Relaxed structures: R-3m KLaO2(10-14) on Pnma MoO3(100)

1 cell of KLaO2(10-14) on 2 of MoO3(100), with [1-210] along [010]; the film is strained by +4.0% and −0.4% in the plane and −1.2% along its normal. The learned potential PET-MAD placed the film on the substrate, for up to three pairs of terminations. DFT then relaxed up to 6 Å on each side of the interface, with the rest of the substrate held and the rest of the film rigid, and the same atoms of each slab alone.

The interface (7 K, 7 La, 12 Mo and 50 O atoms), relaxed in r2SCAN+rVV10:
76
Lattice="3.6869 0 0 0 7.8029 0 0 0 51.2" pbc="T T F"
O 0.919 0.112 6.662
O 0.919 4.014 6.662
Mo 0.919 0.282 8.318
Mo 0.919 4.184 8.318
O 0.918 2.015 8.535
O 0.918 5.917 8.535
O 2.762 3.886 8.859
O 2.762 7.787 8.859
O 0.917 0.001 10.696
O 0.917 3.903 10.696
O 2.76 1.88 10.996
O 2.76 5.781 10.996
Mo 2.764 3.609 11.224
Mo 2.764 7.51 11.224
O 2.765 3.767 12.889
O 2.765 7.669 12.889
O 0.922 1.817 13.483
O 0.922 5.718 13.483
Mo 0.922 1.651 15.149
Mo 0.922 5.553 15.149
O 0.922 3.819 15.372
O 0.922 7.721 15.372
O 2.765 1.95 15.68
O 2.765 5.852 15.68
O 0.922 1.951 17.5
O 0.922 5.853 17.5
O 2.765 0.082 17.808
O 2.765 3.984 17.808
Mo 2.765 2.25 18.031
Mo 2.765 6.152 18.031
O 2.765 2.085 19.697
O 2.765 5.986 19.697
O 0.922 0.134 20.292
O 0.922 4.035 20.292
Mo 0.921 0.304 21.954
Mo 0.921 4.204 21.954
O 0.92 2.036 22.168
O 0.921 5.937 22.17
O 2.764 0.029 22.497
O 2.765 3.911 22.496
O 0.92 3.867 24.283
O 0.921 7.794 24.308
O 2.764 5.798 24.588
O 2.764 1.891 24.747
Mo 2.764 3.669 24.829
Mo 2.764 7.55 24.84
O 2.763 3.926 26.501
O 2.763 7.608 26.535
K 2.77 1.907 28.594
La 2.759 5.757 28.799
O 0.916 4.303 28.904
O 0.916 7.404 29.051
O 2.76 6.066 31.187
K 0.913 3.776 31.438
La 0.916 7.691 31.377
O 2.76 1.506 31.591
O 0.917 0.13 33.839
La 2.759 1.755 34.013
K 2.759 5.66 34.016
O 0.913 3.382 34.187
O 2.761 2.031 36.443
La 0.916 3.655 36.617
K 0.916 7.561 36.62
O 2.757 5.283 36.79
O 0.917 3.932 39.047
K 2.759 1.659 39.224
La 2.759 5.556 39.22
O 0.913 7.184 39.394
O 2.759 5.805 41.647
K 0.914 3.551 41.791
La 0.913 7.417 41.849
O 2.757 1.263 42.022
O 0.914 7.702 44.192
La 2.758 1.588 44.353
O 0.911 3.061 44.406
K 2.761 5.375 44.489

The strained slab of R-3m KLaO2(10-14) alone (7 K, 7 La and 14 O atoms), relaxed in r2SCAN+rVV10:
28
Lattice="3.6869 0 0 0 7.8029 0 0 0 28.8" pbc="T T F"
K 2.766 1.885 6.548
O 0.912 4.186 6.611
La 2.756 5.672 6.673
O 0.912 7.336 6.806
O 2.757 5.983 8.989
K 0.913 3.714 9.238
La 0.913 7.644 9.169
O 2.758 1.445 9.354
O 0.915 0.074 11.627
La 2.757 1.698 11.8
K 2.757 5.604 11.804
O 0.911 3.326 11.974
O 2.759 1.975 14.231
La 0.914 3.599 14.404
K 0.914 7.505 14.408
O 2.755 5.227 14.578
O 0.915 3.875 16.834
K 2.757 1.603 17.011
La 2.757 5.5 17.008
O 0.911 7.128 17.182
O 2.757 5.748 19.434
K 0.912 3.495 19.579
La 0.911 7.36 19.637
O 2.755 1.207 19.809
O 0.912 7.646 21.979
La 2.756 1.532 22.141
O 0.909 3.005 22.194
K 2.759 5.318 22.277
